Relaxed crystal structures

ScSi2 (P6/mmm), relaxed in r2SCAN:
{"group": "P6/mmm", "cell": {"a": 4, "c": 3.637}, "sites": [["Sc", "1a", 0, 0, 0], ["Si", "2d", "1/3", "2/3", 0.5]]}

LiSi8 (P-43m), relaxed in r2SCAN:
{"group": "P-43m", "cell": {"a": 5.491}, "sites": [["Li", "1b", 0.5, 0.5, 0.5], ["Si", "1a", 0, 0, 0], ["Si", "3c", 0, 0.5, 0.5], ["Si", "4e", 0.2435, 0.2435, 0.2435]]}

LiSi8 (P-43m), relaxed in PBEsol:
{"group": "P-43m", "cell": {"a": 5.484}, "sites": [["Li", "1b", 0.5, 0.5, 0.5], ["Si", "1a", 0, 0, 0], ["Si", "3c", 0, 0.5, 0.5], ["Si", "4e", 0.2434, 0.2434, 0.2434]]}

LiSi8 (I-42m), relaxed in r2SCAN:
{"group": "I-42m", "cell": {"a": 5.465, "c": 11.053}, "sites": [["Li", "2a", 0, 0, 0], ["Si", "4c", 0, 0.5, 0], ["Si", "4e", 0, 0, 0.2443], ["Si", "8i", 0.2603, 0.2603, 0.1281]]}

LiSi8 (Pmm2), relaxed in r2SCAN:
{"group": "Pmm2", "cell": {"a": 3.954, "b": 6.205, "c": 6.751}, "sites": [["Li", "1a", 0, 0, 0], ["Si", "2g", 0, 0.1932, 0.3374], ["Si", "2h", 0.5, 0.1956, 0.8247], ["Si", "2g", 0, 0.311, 0.6673], ["Si", "2h", 0.5, 0.3094, 0.1664]]}

Li4RuRhSi3 (Imm2), relaxed in r2SCAN:
{"group": "Imm2", "cell": {"a": 3.699, "b": 12.972, "c": 5.948}, "sites": [["Li", "4d", 0, 0.1747, 0.1875], ["Li", "4d", 0, 0.1719, 0.75], ["Ru", "2b", 0, 0.5, 0.7135], ["Rh", "2b", 0, 0.5, 0.2282], ["Si", "2a", 0, 0, -0.0254], ["Si", "4d", 0, 0.3632, -0.0335]]}

LiSi8 (Amm2), relaxed in r2SCAN:
{"group": "Amm2", "cell": {"a": 3.885, "b": 7.798, "c": 10.944}, "sites": [["Li", "2a", 0, 0, 0], ["Si", "2a", 0, 0, 0.2549], ["Si", "2a", 0, 0, 0.7521], ["Si", "4e", 0.5, 0.2533, 0.0041], ["Si", "2b", 0.5, 0, 0.1356], ["Si", "2b", 0.5, 0, 0.6297], ["Si", "4d", 0, 0.2554, 0.8748]]}

LiSi8 (R3m), relaxed in r2SCAN:
{"group": "R3m", "cell": {"a": 3.882, "c": 38.168}, "sites": [["Li", "3a", 0, 0, 0], ["Si", "3a", 0, 0, 0.0632], ["Si", "3a", 0, 0, 0.1245], ["Si", "3a", 0, 0, 0.3062], ["Si", "3a", 0, 0, 0.3731], ["Si", "3a", 0, 0, 0.5581], ["Si", "3a", 0, 0, 0.6196], ["Si", "3a", 0, 0, 0.8106], ["Si", "3a", 0, 0, 0.8723]]}

LiSi8 (Cm), relaxed in r2SCAN:
{"group": "Cm", "cell": {"a": 12.881, "b": 3.887, "c": 6.709, "beta": 100.08}, "sites": [["Li", "2a", 0, 0, 0], ["Si", "2a", 0.1341, 0, 0.3807], ["Si", "2a", 0.3765, 0, 0.1288], ["Si", "2a", 0.6245, 0, 0.8751], ["Si", "2a", 0.8771, 0, 0.6268], ["Si", "2a", 0.0654, 0, 0.6792], ["Si", "2a", 0.3193, 0, 0.443], ["Si", "2a", 0.5697, 0, 0.2047], ["Si", "2a", 0.8082, 0, 0.9377]]}

LiSi8 (P-6m2), relaxed in r2SCAN:
{"group": "P-6m2", "cell": {"a": 3.937, "c": 12.342}, "sites": [["Li", "1e", "2/3", "1/3", 0], ["Si", "2h", "1/3", "2/3", 0.0994], ["Si", "2g", 0, 0, 0.1559], ["Si", "2g", 0, 0, 0.3461], ["Si", "2i", "2/3", "1/3", 0.4037]]}

LiSi8 (R3m), relaxed in r2SCAN:
{"group": "R3m", "cell": {"a": 3.946, "c": 36.901}, "sites": [["Li", "3a", 0, 0, 0], ["Si", "3a", 0, 0, 0.2177], ["Si", "3a", 0, 0, 0.2814], ["Si", "3a", 0, 0, 0.3846], ["Si", "3a", 0, 0, 0.4486], ["Si", "3a", 0, 0, 0.6332], ["Si", "3a", 0, 0, 0.6992], ["Si", "3a", 0, 0, 0.8013], ["Si", "3a", 0, 0, 0.8652]]}

LiSi8 (Imm2), relaxed in r2SCAN:
{"group": "Imm2", "cell": {"a": 3.921, "b": 12.438, "c": 6.802}, "sites": [["Li", "2a", 0, 0, 0], ["Si", "4d", 0, 0.0958, 0.3361], ["Si", "4d", 0, 0.4021, 0.3201], ["Si", "4d", 0, 0.1589, 0.6604], ["Si", "4d", 0, 0.3483, 0.6626]]}
